Relaxed crystal structures

TlPdPS4 (I4/mcm), relaxed in r2SCAN+rVV10:
{"group": "I4/mcm", "cell": {"a": 7.792, "c": 12.305}, "sites": [["Tl", "4a", 0, 0, 0.25], ["Pd", "4d", 0, 0.5, 0], ["P", "4b", 0, 0.5, 0.25], ["S", "16l", 0.1413, 0.6413, 0.141]]}

PdSiS (Pca21), relaxed in r2SCAN+rVV10:
{"group": "Pca2_1", "cell": {"a": 5.786, "b": 5.906, "c": 5.718}, "sites": [["Pd", "4a", 0.0125, 0.2405, 0], ["Si", "4a", 0.6028, 0.8676, 0.6055], ["S", "4a", 0.3872, 0.6408, 0.3966]]}

PdRuAs2S2 (P21), relaxed in r2SCAN+rVV10:
{"group": "P2_1", "cell": {"a": 5.856, "b": 5.823, "c": 5.847, "beta": 90.89}, "sites": [["Pd", "2a", 0.2502, 0, 0.0012], ["Ru", "2a", 0.7435, -0.004, 0.5012], ["As", "2a", 0.875, 0.6155, 0.5998], ["As", "2a", 0.1432, 0.6082, 0.1198], ["S", "2a", 0.6316, 0.3802, 0.3963], ["S", "2a", 0.3589, 0.3907, 0.8759]]}

PdSnS (Pca21), relaxed in r2SCAN+rVV10:
{"group": "Pca2_1", "cell": {"a": 6.156, "b": 6.159, "c": 6.122}, "sites": [["Pd", "4a", 0.9935, 0.266, 0], ["Sn", "4a", 0.6133, 0.8651, 0.6099], ["S", "4a", 0.3768, 0.6294, 0.3761]]}

PdSnS (P213), relaxed in PBEsol:
{"group": "P2_13", "cell": {"a": 6.108}, "sites": [["Pd", "4a", 0.9849, 0.9849, 0.9849], ["Sn", "4a", 0.6183, 0.6183, 0.6183], ["S", "4a", 0.3777, 0.3777, 0.3777]]}

PdSn2S2 (R-3), relaxed in r2SCAN+rVV10:
{"group": "R-3", "cell": {"a": 12.646, "c": 7.755}, "sites": [["Pd", "9d", 0.5, 0, 0.5], ["Sn", "18f", 0.0727, 0.7964, 0.1474], ["S", "18f", 0.185, 0.9906, 0.3298]]}

PdSnS (Pmn21), relaxed in r2SCAN+rVV10:
{"group": "Pmn2_1", "cell": {"a": 3.795, "b": 5.11, "c": 6.153}, "sites": [["Pd", "2a", 0, 0.7275, 0.995], ["Sn", "2a", 0, 0.9486, 0.3756], ["S", "2a", 0, 0.5574, 0.6242]]}

PdTiS2 (P3m1), relaxed in r2SCAN+rVV10:
{"group": "P3m1", "cell": {"a": 3.621, "c": 6.129}, "sites": [["Ti", "1a", 0, 0, 0], ["S", "1b", "1/3", "2/3", 0.2034], ["S", "1c", "2/3", "1/3", 0.7724], ["Pd", "1c", "2/3", "1/3", 0.3846]]}
